Relaxed structures from a DFT study of the reaction Si-N + H2O → Si-OH + H-N of one molecule with one Si-N bond in hydrogenated amorphous silicon carbonitride (SiCN:H) with 21% H (modelled as Si46N32C26H28)

They can include metastable forms, forms that only their symmetry keeps from distorting, and reference structures, such as a clean host or a free molecule. Many lattices were held, and may come from another functional. Learned potentials proposed many of the starting structures, and made any amorphous part.

A cell of the film after the reaction (26 C, 30 H, 32 N, 1 O and 46 Si atoms), relaxed in r2SCAN+rVV10:
135
Lattice="11.2932 -0.0652 0.0186 -0.0687 11.1147 0.2766 0.0202 0.2723 11.0325" pbc="T T T"
N 8.817 1.568 0.214
N 8.255 5.844 0.382
Si 1.482 2.781 0.467
C 5.556 1.404 0.566
Si 6.924 9.155 0.607
N 2.672 11.025 0.605
Si 9.904 2.877 0.77
C 4.563 4.502 0.796
C 5.239 9.835 0.788
Si 2.938 5.476 0.903
N 11.072 10.89 0.885
H 10.896 7.306 1.022
N 11.202 6.357 1.229
Si 4.34 8.271 1.248
H 9.194 8.961 1.186
C 8.534 9.844 1.257
C 6.037 7.355 1.378
N 0.106 2.361 1.463
Si 4.596 2.764 1.516
C 2.835 2.314 1.573
Si 5.633 5.397 1.893
Si 2.769 0.546 1.985
H 10.594 4.289 2.098
Si 8.414 5.35 2.055
Si 11.274 0.674 2.151
C 9.587 3.934 2.244
Si 5.618 11.125 2.176
N 6.998 4.41 2.266
H 2.506 2.855 2.47
C 2.301 5.776 2.827
Si 0.431 6.193 2.825
N 3.598 8.406 2.845
N 1.385 0.282 2.956
Si 8.532 10.587 3.019
N 8.175 6.778 3.052
Si 6.496 7.248 3.189
N 6.905 10.955 3.218
C 4.138 11.162 3.244
C 9.882 0.777 3.308
C 5.055 2.814 3.341
H 0.025 4.884 3.307
C 5.061 6.027 3.469
Si 9.772 2.65 3.618
Si 6.842 3.332 3.615
Si 3.502 6.912 3.692
H 1.856 3.199 3.951
C 10.799 7.236 4.065
Si 3.759 9.602 4.084
N 8.19 2.586 4.243
H 0.004 8.277 4.151
N 6.184 8.535 4.225
Si 4.587 1.27 4.339
Si 4.856 4.414 4.349
Si 2.222 4.577 4.319
Si 8.952 7.613 4.376
C 8.782 9.54 4.571
N 6.38 4.272 4.936
H 5.759 8.046 5.019
N 2.259 9.586 4.979
Si 6.809 10.048 5
Si 1.58 11.151 4.952
N 10.483 3.027 5.318
Si 9.694 11.016 5.339
C 6.03 0.606 5.355
C 2.97 1.217 5.364
H 6.792 1.373 5.378
N 1.081 5.167 5.371
N 3.594 4.511 5.459
N 3.351 7.181 5.464
H 2.579 2.21 5.593
Si 0.009 6.503 5.62
O 4.637 9.59 5.557
N 8.051 6.775 5.696
Si 8.817 2.638 5.851
Si 7.109 5.288 5.985
C 0.107 11.156 6.071
H 4.273 10.22 6.193
H 0.166 1.017 6.297
H 7.717 7.528 6.311
Si 2.391 8.432 6.265
H 5.736 0.452 6.407
H 3.215 0.812 6.365
N 8.858 0.925 6.377
Si 0.256 4.065 6.388
H 6.985 9.47 6.405
N 8.155 4.046 6.579
Si 3.879 5.898 6.563
C 0.728 7.824 6.645
H 11.229 8.492 6.842
H 0.294 10.412 6.853
N 5.691 5.818 6.978
C 10.668 5.448 7.121
Si 9.217 4.62 7.744
N 1.192 3.582 7.931
Si 0.752 6.519 7.912
H 6.885 7.864 7.983
Si 8.839 1.086 8.113
C 2.667 6.045 8.102
C 3.041 8.883 8.058
H 4.145 8.915 8.106
H 4.546 3.373 8.334
Si 6.624 6.452 8.288
H 2.702 9.9 8.31
C 9.661 2.764 8.358
H 6.462 0.959 8.577
N 8.193 5.673 8.656
Si 2.51 4.431 8.958
N 7.324 1.208 9.059
Si 0.007 3.096 9.121
H 4.345 0.448 9.237
N 4.18 3.805 9.187
H 10.451 10.642 9.152
H 9.097 2.845 9.288
Si 2.522 7.554 9.366
H 8.035 8.884 9.539
N 9.59 11.085 9.472
C 0.633 7.191 9.594
H 1.094 10.633 9.645
H 11.234 7.973 9.69
N 5.891 6.227 9.813
N 1.085 2.087 10.084
Si 5.415 4.574 10.192
Si 8.426 4.925 10.19
N 7.352 8.586 10.223
N 7.018 3.801 10.309
C 10.294 4.347 10.381
Si 1.227 0.418 10.542
Si 7.17 2.099 10.58
H 4.337 7.073 10.58
Si 4.42 0.37 10.721
C 1.79 4.761 10.805
Si 0.23 5.801 10.773
Si 9.56 0.224 10.939
Si 6.958 7.084 10.896
C 3.403 7.43 11.062

A cell of the film with the gas or its products, at a minimum along the reaction's path (26 C, 30 H, 32 N, 1 O and 46 Si atoms), relaxed in r2SCAN+rVV10:
135
Lattice="11.2786 -0.0256 -0.1867 -0.0251 11.1966 0.0234 -0.1869 0.023 10.8884" pbc="T T T"
N 6.796 0.944 0.221
Si 4.861 1.055 0.234
Si 1.83 2.617 0.207
H 0.163 6.134 0.211
Si 3.667 5.784 0.271
Si 7.09 5.443 0.499
H 2.429 8.055 0.537
C 0.771 1.109 0.635
Si 0.479 4.727 0.578
C 3.468 7.729 0.704
H 1.496 0.314 0.889
Si 9.131 2.959 0.915
N 7.701 3.896 0.99
C 2.327 4.426 1.005
Si 6.992 8.308 1.041
N 7.763 9.876 1.034
H 5.198 4.223 1.123
C 5.279 5.321 1.143
N 10.466 4.024 1.38
N 7.834 6.814 1.407
H 10.529 10.324 1.443
Si 10.723 0.592 1.639
H 4.691 1.273 1.675
H 7.102 3.545 1.736
Si 7.569 0.19 1.837
C 8.993 1.38 1.971
H 2.612 1.289 2.319
N 5.793 8.5 2.255
Si 4.083 8.223 2.412
Si 2.665 3.924 2.77
Si 10.523 4.5 3.04
Si 5.205 5.502 3.005
C 2.751 2.068 3.063
Si 8.157 6.399 3.093
H 9.463 8.98 3.273
N 9.891 6.088 3.376
N 3.412 9.582 3.38
C -0.019 1.023 3.515
N 6.968 5.123 3.473
N 4.171 6.893 3.481
H 3.679 1.872 3.596
Si 9.599 1.78 3.709
C 1.025 4.155 3.728
N 4.109 4.345 3.682
C 6.762 10.793 3.665
Si 6.582 8.848 3.77
N 9.349 3.499 3.884
Si 1.202 2.259 4.041
C 10.053 8.989 4.201
Si 4.777 10.426 4.292
H 7.096 2.721 4.46
Si 10.617 7.198 4.548
C 7.633 7.506 4.475
Si 10.772 10.726 4.515
Si 7.793 4.01 4.572
Si 2.563 9.614 5.008
Si 4.327 7.412 5.124
C 5.404 8.909 5.126
C 9.422 0.705 5.216
H 5.573 2.965 5.159
N 0.926 6.843 5.151
Si 1.206 5.137 5.266
Si 7.709 0.017 5.36
H 5.939 1.225 5.379
H 10.56 3.753 5.41
Si 4.219 4.628 5.411
C 3.65 11.156 5.524
Si 8.822 8.401 5.564
N 1.364 2.11 5.747
N 5.188 6.013 5.694
C 0.974 10.384 5.654
H 4.135 2.423 5.898
Si 6.84 6.385 5.964
Si 2.053 0.608 6.074
N 6.616 1.085 6.129
C 4.969 3.132 6.057
C 11.119 4.406 6.095
N 2.726 5.011 6.105
C 2.974 8.148 6.132
N 9.799 7.044 6.162
C 7.87 4.862 6.326
C 7.933 9.732 6.51
Si 6.252 9.016 6.707
Si 9.697 5.362 6.791
Si 1.44 7.423 6.785
Si 9.804 1.009 7.033
H 3.566 8.573 6.955
Si 0.731 3.025 7.057
Si 5.904 2.148 7.302
N 6.691 7.459 7.336
Si 3.993 10.988 7.319
Si 0.635 10.217 7.526
H 8.486 1.308 7.577
N 5.123 9.783 7.703
N 10.798 2.18 7.77
N 0.659 8.559 7.819
N 10.283 10.699 7.791
C 2.172 0.131 7.894
Si 2.63 4.978 7.878
N 1.373 6.135 7.95
C 4.616 1.27 8.197
C 2.165 3.253 8.17
Si 8.721 9.97 8.184
Si 7.75 4.386 8.264
H -0.156 8.187 8.306
N 9.473 4.571 8.413
N 6.977 2.77 8.568
Si 2.893 1.645 8.729
H 5.425 9.89 8.659
H 1.127 6.501 8.866
H 4.259 6.496 8.894
H 5.1 0.714 9.004
Si 7.217 7.476 8.988
N 8.748 8.395 8.952
Si 10.247 3.167 9.088
H 1.623 3.543 9.078
H 4.614 4.812 9.238
C 3.804 5.55 9.233
H 3.46 8.736 9.168
N 7.711 11.016 9.215
H 5.998 5.705 9.25
C 7.069 5.67 9.491
Si 7.687 1.495 9.701
H 5.825 2.976 9.838
H 9.199 8.427 9.872
N 9.121 2.365 10.163
H 4.235 3.121 10.203
N 0.35 3.586 10.212
C 6.149 8.426 10.195
Si 4.31 8.851 10.372
H 0.28 0.887 10.488
N 2.994 1.744 10.453
O 5.112 2.854 10.55
Si 6.613 10.36 10.495
N 4.787 10.55 10.693

A cell of the film with the gas or its products, at a minimum along the reaction's path (26 C, 30 H, 32 N, 1 O and 46 Si atoms), relaxed in r2SCAN+rVV10:
135
Lattice="11.2786 -0.0256 -0.1867 -0.0251 11.1966 0.0234 -0.1869 0.023 10.8884" pbc="T T T"
N 6.801 0.92 0.205
Si 4.816 1.07 0.227
Si 1.858 2.627 0.195
H 6.258 3.1 0.233
H 0.135 6.128 0.21
Si 3.634 5.796 0.261
Si 7.056 5.464 0.477
H 2.404 8.083 0.534
C 0.778 1.126 0.624
Si 0.453 4.72 0.573
C 3.441 7.745 0.699
H 1.492 0.322 0.879
Si 9.101 2.949 0.901
N 7.608 3.855 0.971
C 2.305 4.432 1
Si 6.978 8.303 1.03
N 7.761 9.861 1.022
H 5.109 4.268 1.145
C 5.25 5.357 1.143
N 10.421 4.028 1.374
N 7.824 6.802 1.395
H 10.531 10.337 1.42
Si 10.726 0.603 1.624
H 4.706 1.276 1.678
Si 7.567 0.179 1.818
H 7.266 3.796 1.942
C 8.985 1.377 1.961
N 5.781 8.489 2.247
H 2.608 1.29 2.319
Si 4.065 8.233 2.404
Si 2.649 3.927 2.761
Si 10.51 4.497 3.036
Si 5.18 5.524 3.002
C 2.745 2.072 3.061
Si 8.153 6.399 3.086
H 9.467 8.979 3.259
N 6.968 5.108 3.447
N 9.885 6.088 3.369
N 3.404 9.593 3.377
C -0.024 1.024 3.505
N 4.147 6.907 3.48
H 3.674 1.882 3.592
C 6.761 10.784 3.647
Si 9.592 1.775 3.7
C 1.011 4.153 3.722
N 4.092 4.356 3.668
Si 6.572 8.845 3.758
N 9.332 3.496 3.875
Si 1.195 2.259 4.038
C 10.052 8.987 4.19
Si 4.771 10.43 4.286
H 7.084 2.726 4.476
Si 10.616 7.198 4.54
C 7.624 7.502 4.463
Si 10.772 10.725 4.507
Si 7.786 4.011 4.581
Si 2.561 9.62 5.008
H 5.508 2.917 5.108
N 0.924 6.84 5.146
Si 4.317 7.417 5.121
C 5.398 8.911 5.117
C 9.419 0.699 5.205
Si 7.708 0.006 5.34
H 5.929 1.204 5.344
Si 1.2 5.134 5.263
H 10.554 3.748 5.409
Si 4.21 4.626 5.399
Si 8.818 8.399 5.55
C 3.65 11.161 5.524
N 1.355 2.111 5.745
N 5.185 6.011 5.671
C 0.972 10.389 5.652
H 4.086 2.433 5.919
C 4.948 3.116 6.028
Si 6.832 6.389 5.957
Si 2.052 0.613 6.074
N 6.605 1.068 6.096
C 11.112 4.404 6.092
N 2.721 5.008 6.103
C 2.97 8.151 6.131
N 9.795 7.046 6.152
C 7.864 4.87 6.316
C 7.931 9.725 6.497
Si 6.245 9.02 6.698
Si 9.692 5.367 6.785
Si 1.436 7.423 6.781
Si 9.797 0.998 7.025
H 3.559 8.578 6.955
Si 0.722 3.022 7.059
Si 5.909 2.142 7.262
N 6.674 7.459 7.327
Si 3.992 10.997 7.321
Si 0.639 10.221 7.527
H 8.474 1.278 7.561
N 5.12 9.787 7.696
N 10.779 2.179 7.764
N 0.662 8.562 7.816
N 10.281 10.692 7.786
C 2.178 0.144 7.894
Si 2.623 4.977 7.88
N 1.363 6.133 7.942
C 4.633 1.282 8.195
C 2.158 3.251 8.171
Si 7.741 4.374 8.243
Si 8.715 9.96 8.172
H -0.151 8.192 8.308
N 9.462 4.579 8.404
N 6.996 2.753 8.502
Si 2.916 1.662 8.741
H 5.415 9.874 8.656
H 1.119 6.5 8.858
H 4.287 6.462 8.901
N 8.731 8.383 8.943
H 5.125 0.723 8.997
Si 7.196 7.468 8.978
Si 10.234 3.173 9.081
H 1.624 3.547 9.082
C 3.786 5.541 9.242
H 5.972 5.674 9.223
H 3.448 8.735 9.158
N 7.702 11.003 9.199
H 4.543 4.752 9.312
C 7.042 5.654 9.473
Si 7.668 1.487 9.665
H 5.484 2.916 9.693
H 9.182 8.416 9.863
N 9.083 2.384 10.149
N 0.336 3.582 10.208
C 6.13 8.417 10.188
Si 4.29 8.857 10.367
H 0.288 0.903 10.477
N 3.013 1.717 10.46
Si 6.601 10.357 10.487
O 5.196 2.896 10.641
N 4.777 10.553 10.688

A cell of the film after the reaction (26 C, 30 H, 32 N, 1 O and 46 Si atoms), relaxed in r2SCAN+rVV10:
135
Lattice="11.2786 -0.0256 -0.1867 -0.0251 11.1966 0.0234 -0.1869 0.023 10.8884" pbc="T T T"
H 6.613 3.127 0.079
Si 1.873 2.617 0.192
Si 3.643 5.727 0.242
H 0.112 6.101 0.209
Si 4.644 0.731 0.408
Si 7.102 5.452 0.456
H 2.396 7.986 0.527
N 6.57 0.737 0.578
C 0.825 1.091 0.607
Si 0.429 4.691 0.566
C 3.435 7.66 0.702
H 1.525 0.273 0.859
Si 9.102 2.957 0.958
C 2.284 4.401 0.964
N 7.663 3.906 1.081
H 5.184 4.173 1.072
C 5.275 5.279 1.087
Si 6.987 8.243 1.065
N 7.79 9.776 1.06
N 10.441 4.01 1.414
N 7.844 6.775 1.413
H 10.594 10.328 1.451
Si 10.757 0.6 1.641
H 4.329 0.746 1.836
Si 7.553 0.062 1.938
C 8.984 1.328 1.964
H 7.306 3.909 2.046
N 5.773 8.462 2.264
H 2.491 1.293 2.359
Si 4.053 8.204 2.413
Si 2.622 3.93 2.736
Si 5.196 5.513 2.956
C 2.707 2.084 3.068
Si 10.509 4.51 3.069
Si 8.165 6.42 3.111
H 9.456 9.031 3.27
N 9.893 6.106 3.409
N 3.379 9.559 3.393
C -0.02 1.052 3.527
N 6.96 5.149 3.466
N 4.164 6.891 3.491
H 3.651 1.859 3.553
N 4.068 4.384 3.591
Si 9.582 1.779 3.71
C 1.015 4.182 3.735
C 6.793 10.725 3.676
Si 6.562 8.837 3.78
N 9.31 3.5 3.882
Si 1.186 2.292 4.084
C 10.053 9.035 4.193
Si 4.739 10.401 4.312
C 7.652 7.551 4.481
Si 10.772 10.758 4.539
Si 7.8 4.092 4.625
Si 10.639 7.254 4.551
H 7.012 2.866 4.68
H 4.935 2.553 4.818
Si 2.535 9.605 5.041
H 5.98 1.201 5.114
Si 4.316 7.39 5.143
C 5.388 8.894 5.142
C 9.407 0.713 5.222
N 0.946 6.88 5.16
Si 7.709 -0.007 5.334
Si 4.21 4.615 5.325
Si 1.228 5.171 5.269
H 10.561 3.807 5.427
C 3.609 11.139 5.532
Si 8.844 8.46 5.591
N 5.214 5.976 5.678
C 0.948 10.396 5.716
N 1.323 2.12 5.79
C 4.687 2.959 5.799
N 6.541 1.051 5.946
Si 6.855 6.46 5.922
H 3.694 2.552 6.015
Si 2.032 0.622 6.117
C 11.149 4.447 6.101
N 2.75 5.03 6.1
C 8.002 5.07 6.222
N 9.881 7.16 6.189
C 2.977 8.149 6.161
C 7.914 9.773 6.556
Si 6.231 9.046 6.725
Si 9.776 5.465 6.78
Si 1.435 7.461 6.824
Si 5.816 2.194 6.997
H 3.577 8.585 6.971
Si 9.725 1.018 7.052
Si 0.684 3.037 7.104
N 6.674 7.486 7.335
Si 3.996 11.024 7.329
H 8.382 1.231 7.594
Si 0.619 10.259 7.602
N 5.108 9.808 7.73
N 10.685 2.225 7.765
C 2.192 0.193 7.949
N 6.872 3.147 7.917
Si 2.638 4.984 7.872
N 0.695 8.599 7.902
N 10.245 10.735 7.854
Si 7.773 4.57 8.047
N 1.389 6.154 7.965
C 4.676 1.337 8.121
C 2.13 3.27 8.22
Si 8.647 10.067 8.261
N 9.479 4.648 8.375
H -0.121 8.224 8.388
H 5.431 10.001 8.666
Si 3.006 1.72 8.762
H 6.358 3.16 8.839
H 5.229 0.89 8.944
H 4.376 6.363 8.912
H 1.155 6.505 8.89
Si 7.203 7.491 8.99
N 8.688 8.482 9.004
Si 10.116 3.186 9.096
H 1.596 3.597 9.122
H 3.48 8.496 9.087
C 3.828 5.465 9.237
H 6.014 5.685 9.228
H 4.547 4.633 9.313
C 7.091 5.678 9.449
N 7.54 11.09 9.356
H 9.111 8.51 9.938
Si 7.386 1.482 10.079
O 6.121 2.656 10.139
N 8.898 2.428 10.169
N 0.25 3.524 10.231
C 6.12 8.35 10.229
Si 4.271 8.691 10.317
H 0.301 0.869 10.469
N 3.18 1.789 10.517
Si 6.51 10.253 10.591
N 4.663 10.386 10.637

A cell of the film with the gas or its products, at a minimum along the reaction's path (26 C, 30 H, 32 N, 1 O and 46 Si atoms), relaxed in r2SCAN+rVV10:
135
Lattice="11.2932 -0.0652 0.0186 -0.0687 11.1147 0.2766 0.0202 0.2723 11.0325" pbc="T T T"
Si 9.537 -0.052 0.022
N 8.821 1.567 0.275
C 5.483 1.44 0.494
N 8.244 5.82 0.515
Si 1.466 2.768 0.56
N 2.671 10.991 0.599
Si 6.938 9.157 0.688
C 5.249 9.83 0.789
Si 9.897 2.862 0.874
C 4.56 4.498 0.931
Si 2.934 5.466 0.985
N 11.08 10.873 0.968
H 10.825 7.324 1.071
Si 4.331 8.242 1.23
N 11.193 6.399 1.285
H 9.189 8.958 1.364
C 8.529 9.843 1.395
C 6.002 7.341 1.478
N 0.102 2.333 1.576
Si 4.575 2.736 1.574
C 2.819 2.256 1.657
Si 5.731 0.12 1.827
Si 2.794 0.457 1.989
Si 5.646 5.395 2.016
Si 0.016 0.688 2.235
H 10.593 4.277 2.209
Si 8.379 5.36 2.196
C 9.585 3.927 2.365
N 6.994 4.395 2.431
H 2.488 2.747 2.582
N 7.056 0.373 2.743
N 3.527 8.328 2.787
C 2.261 5.762 2.897
Si 0.397 6.248 2.888
N 1.441 0.12 2.997
Si 8.435 10.723 3.102
N 8.056 6.852 3.154
C 4.202 11.115 3.193
Si 6.334 7.349 3.347
C 9.929 0.748 3.433
C 5.066 2.747 3.412
H 11.211 4.93 3.454
C 5.045 5.999 3.593
Si 9.784 2.633 3.746
Si 6.845 3.244 3.731
Si 3.477 6.887 3.748
Si 4.126 9.469 3.923
H 1.773 3.205 4.023
C 10.758 7.322 4.133
H 11.211 8.322 4.209
N 5.793 8.805 4.184
Si 4.623 1.143 4.33
N 8.214 2.569 4.408
Si 4.826 4.356 4.419
Si 2.186 4.572 4.383
Si 8.895 7.631 4.441
C 8.585 9.561 4.679
Si 1.785 11.037 4.973
N 6.318 4.151 5.097
N 2.856 9.657 5.15
Si 6.771 9.769 5.279
C 5.923 0.261 5.401
C 3.025 1.227 5.374
N 10.521 3.039 5.437
N 1.074 5.217 5.433
Si 9.706 10.987 5.429
H 2.608 2.22 5.521
N 3.555 4.474 5.522
N 3.445 7.156 5.54
H 6.732 0.965 5.612
Si 0.054 6.592 5.672
N 7.94 6.805 5.726
Si 8.878 2.655 6.01
Si 7.064 5.277 6.049
C 0.213 11.028 6.034
H 0.278 0.981 6.054
H 3.223 0.814 6.379
H 7.682 7.486 6.449
Si 2.601 8.444 6.354
N 8.926 0.89 6.474
Si 0.261 4.129 6.483
H 5.778 3.07 6.606
N 8.183 4.111 6.647
Si 3.891 5.855 6.639
H 6.757 9.128 6.627
C 0.869 7.902 6.655
H 5.4 11.184 6.662
H 4.547 2.152 6.808
H 0.104 8.655 6.864
H 0.387 10.503 6.98
N 5.686 5.772 7.088
C 10.681 5.557 7.178
O 5.343 2.476 7.261
Si 9.238 4.714 7.805
N 1.173 3.628 8.024
Si 0.806 6.584 7.95
H 6.86 7.833 8.102
Si 8.863 1.082 8.211
C 2.675 6.041 8.163
C 3.168 8.864 8.157
H 4.269 8.902 8.255
C 9.674 2.805 8.371
Si 6.609 6.422 8.403
H 2.827 9.887 8.376
H 6.515 1.364 8.489
H 4.551 3.348 8.509
N 8.204 5.695 8.769
N 7.335 1.232 9.092
Si 2.508 4.45 9.061
H 4.311 0.396 9.209
H 9.016 2.944 9.233
Si 11.282 3.053 9.223
N 4.146 3.842 9.327
H 10.424 10.605 9.265
Si 2.566 7.543 9.425
C 0.662 7.213 9.645
N 9.589 11.091 9.585
H -0.011 8.074 9.748
H 8.127 8.816 9.681
H 1.047 10.654 9.674
N 5.896 6.214 9.933
N 1.055 2.096 10.165
Si 5.396 4.565 10.315
Si 8.427 4.923 10.298
N 7.406 8.551 10.339
N 7.019 3.809 10.397
C 10.289 4.346 10.478
Si 1.207 0.417 10.588
Si 7.168 2.103 10.622
H 4.343 7 10.62
Si 4.413 0.357 10.689
Si 0.232 5.818 10.841
C 1.775 4.761 10.906
Si 6.961 7.07 11.022
C 3.413 7.383 11.094

A cell of the film with the gas or its products, at a minimum along the reaction's path (26 C, 30 H, 32 N, 1 O and 46 Si atoms), relaxed in r2SCAN+rVV10:
135
Lattice="11.2932 -0.0652 0.0186 -0.0687 11.1147 0.2766 0.0202 0.2723 11.0325" pbc="T T T"
N 8.883 1.479 0.309
C 5.506 1.412 0.474
Si 1.455 2.766 0.524
N 8.227 5.845 0.484
Si 6.919 9.087 0.646
N 2.682 10.996 0.56
C 4.575 4.444 0.781
C 5.242 9.806 0.757
Si 9.913 2.83 0.862
Si 2.939 5.428 0.909
N 11.112 10.825 0.95
H 10.705 7.318 1.063
Si 4.306 8.225 1.18
N 11.127 6.415 1.26
H 9.177 8.874 1.338
C 8.531 9.77 1.347
C 5.981 7.326 1.414
Si 4.574 2.724 1.509
C 2.817 2.247 1.607
N 0.109 2.313 1.565
Si 5.717 0.075 1.808
Si 5.62 5.344 1.91
Si 2.792 0.453 1.96
Si 0.021 0.664 2.209
H 10.579 4.258 2.193
Si 8.354 5.349 2.16
C 9.567 3.908 2.332
N 6.979 4.358 2.337
H 2.502 2.745 2.534
N 7.055 0.317 2.703
N 3.496 8.319 2.736
C 2.225 5.735 2.838
Si 0.366 6.249 2.848
N 1.444 0.113 2.974
N 8.02 6.821 3.134
Si 8.437 10.675 3.058
C 4.193 11.103 3.169
Si 6.294 7.317 3.288
C 9.92 0.716 3.396
C 5.051 2.736 3.357
H 11.159 4.946 3.429
C 4.998 5.967 3.485
Si 9.761 2.603 3.707
Si 6.826 3.237 3.668
Si 3.439 6.863 3.675
Si 4.097 9.45 3.884
H 1.743 3.185 3.973
C 10.737 7.325 4.096
N 5.766 8.782 4.141
H 11.187 8.325 4.179
Si 4.598 1.152 4.303
Si 2.157 4.551 4.333
N 8.18 2.528 4.35
Si 4.81 4.34 4.36
Si 8.872 7.622 4.407
C 8.564 9.545 4.649
N 6.325 4.193 4.989
Si 1.778 11.037 4.955
N 2.839 9.647 5.117
Si 6.741 9.768 5.234
C 3.007 1.231 5.34
C 5.905 0.285 5.379
N 10.48 3.016 5.398
N 1.046 5.194 5.391
Si 9.69 10.968 5.399
H 2.6 2.229 5.471
N 3.539 4.458 5.465
N 3.4 7.135 5.468
H 6.725 0.984 5.564
Si 0.031 6.578 5.628
N 7.944 6.809 5.703
H 0.256 0.971 6.026
Si 8.825 2.639 5.951
Si 7.058 5.288 5.963
C 0.196 11.018 6.008
Si 2.577 8.425 6.304
H 3.257 0.876 6.354
Si 0.208 4.118 6.433
H 7.677 7.491 6.42
N 8.902 0.882 6.455
N 8.174 4.119 6.568
Si 3.848 5.845 6.567
C 0.843 7.893 6.612
H 6.717 9.124 6.584
H 5.384 11.216 6.645
H 0.076 8.651 6.792
N 5.657 5.814 6.976
H 0.372 10.496 6.956
C 10.644 5.556 7.133
H 5.564 3.952 7.702
Si 9.21 4.691 7.755
Si 0.76 6.59 7.913
N 1.07 3.606 7.975
H 6.886 7.779 8.046
C 2.634 6.013 8.122
C 3.161 8.827 8.106
Si 8.872 1.051 8.198
H 4.262 8.849 8.199
Si 6.597 6.374 8.337
H 2.836 9.856 8.323
C 9.609 2.79 8.374
O 5.96 3.662 8.538
H 6.498 1.112 8.646
H 4.017 2.936 8.702
N 8.192 5.637 8.761
Si 2.321 4.436 9.02
H 4.336 0.39 9.177
N 7.373 1.141 9.168
Si 11.219 3.03 9.203
H 10.486 10.607 9.217
H 8.985 2.921 9.257
N 3.757 3.609 9.421
H 7.174 3.594 9.387
Si 2.546 7.517 9.377
N 9.635 11.058 9.547
C 0.636 7.214 9.613
H 8.031 8.749 9.584
H 1.073 10.65 9.637
H -0.017 8.09 9.724
N 5.84 6.113 9.834
Si 5.281 4.402 10.011
N 0.997 2.085 10.142
Si 8.538 4.96 10.312
N 7.329 8.494 10.266
N 7.228 3.721 10.443
C 10.305 4.334 10.465
Si 1.215 0.409 10.555
H 4.331 6.979 10.559
Si 4.424 0.339 10.662
Si 7.245 1.979 10.72
Si 0.209 5.836 10.835
C 1.71 4.777 10.893
Si 6.881 7.002 10.942
C 3.404 7.362 11.039
Si 9.53 11.254 11.306

A cell of the film after the reaction (26 C, 30 H, 32 N, 1 O and 46 Si atoms), relaxed in r2SCAN+rVV10:
135
Lattice="11.2932 -0.0652 0.0186 -0.0687 11.1147 0.2766 0.0202 0.2723 11.0325" pbc="T T T"
N 8.868 1.487 0.262
C 5.489 1.421 0.442
Si 1.445 2.769 0.515
N 8.245 5.868 0.478
N 2.67 10.997 0.55
Si 6.913 9.11 0.637
C 5.233 9.815 0.747
Si 9.901 2.829 0.839
H 7.122 3.653 0.77
C 4.574 4.454 0.79
Si 2.94 5.431 0.901
N 11.1 10.831 0.934
H 10.736 7.327 1.047
Si 4.303 8.231 1.175
N 11.131 6.413 1.253
H 9.165 8.888 1.331
C 8.522 9.786 1.339
C 5.98 7.334 1.416
Si 4.554 2.731 1.5
C 2.802 2.249 1.601
N 0.095 2.316 1.552
Si 5.713 0.094 1.787
Si 2.783 0.454 1.948
Si 5.599 5.384 1.918
Si 0.012 0.665 2.196
H 10.57 4.263 2.159
Si 8.369 5.39 2.159
C 9.559 3.919 2.314
N 6.978 4.398 2.344
H 2.486 2.745 2.529
N 7.048 0.342 2.687
N 3.497 8.326 2.732
C 2.226 5.745 2.836
Si 0.365 6.25 2.844
N 1.435 0.112 2.961
Si 8.426 10.692 3.048
N 8.02 6.846 3.131
C 4.189 11.113 3.155
C 5.051 2.746 3.344
Si 6.293 7.337 3.293
C 9.913 0.726 3.383
H 11.159 4.942 3.415
C 4.998 5.985 3.499
Si 9.763 2.615 3.692
Si 6.822 3.248 3.671
Si 3.436 6.875 3.68
Si 4.096 9.462 3.876
H 1.735 3.197 3.964
C 10.73 7.328 4.092
N 5.764 8.8 4.142
H 11.185 8.327 4.172
Si 4.595 1.161 4.29
N 8.182 2.543 4.338
Si 2.153 4.56 4.328
Si 4.802 4.347 4.357
Si 8.867 7.636 4.412
C 8.557 9.559 4.643
Si 1.774 11.04 4.942
N 6.316 4.197 4.986
N 2.838 9.652 5.11
Si 6.739 9.781 5.238
C 3.002 1.238 5.324
C 5.902 0.301 5.372
N 10.484 3.025 5.383
N 1.042 5.204 5.385
Si 9.688 10.979 5.385
H 2.59 2.234 5.451
N 3.532 4.46 5.461
N 3.404 7.139 5.474
H 6.721 1.003 5.553
Si 0.026 6.586 5.625
N 7.923 6.817 5.697
Si 8.831 2.651 5.939
H 0.255 0.978 6.012
Si 7.045 5.288 5.97
C 0.193 11.024 5.995
H 3.249 0.886 6.339
Si 2.576 8.431 6.302
N 8.905 0.891 6.435
Si 0.208 4.126 6.427
H 7.66 7.491 6.423
N 8.175 4.127 6.551
Si 3.85 5.841 6.574
C 0.84 7.899 6.608
H 6.714 9.14 6.589
H 5.38 11.235 6.638
H 0.074 8.658 6.791
H 0.367 10.503 6.943
N 5.651 5.787 6.997
C 10.639 5.561 7.128
Si 9.205 4.688 7.747
H 5.686 3.756 7.854
Si 0.759 6.593 7.908
N 1.074 3.612 7.97
H 6.893 7.753 8.047
C 2.629 6.021 8.116
C 3.156 8.837 8.103
Si 8.879 1.062 8.175
H 4.258 8.861 8.197
Si 6.594 6.351 8.348
H 2.828 9.865 8.321
C 9.607 2.802 8.357
H 6.507 1.181 8.572
H 4.07 2.948 8.68
O 6.154 3.65 8.694
N 8.188 5.618 8.762
Si 2.348 4.438 9.009
N 7.367 1.162 9.116
H 4.318 0.386 9.161
H 8.925 2.961 9.195
Si 11.215 3.043 9.196
H 10.461 10.583 9.198
N 3.827 3.659 9.367
Si 2.544 7.523 9.371
N 9.624 11.06 9.528
C 0.634 7.217 9.608
H 8.03 8.776 9.581
H 1.063 10.655 9.623
H -0.026 8.087 9.719
N 5.859 6.124 9.858
Si 5.366 4.392 10.034
N 0.996 2.091 10.131
Si 8.525 4.958 10.302
N 7.326 8.519 10.259
Si 1.204 0.413 10.542
C 10.301 4.337 10.453
Si 4.409 0.342 10.646
Si 7.223 2.008 10.639
H 4.333 6.978 10.553
N 7.193 3.784 10.758
Si 0.211 5.833 10.823
C 1.717 4.774 10.879
Si 6.896 7.025 10.942
C 3.406 7.365 11.032
Si 9.517 11.265 11.287
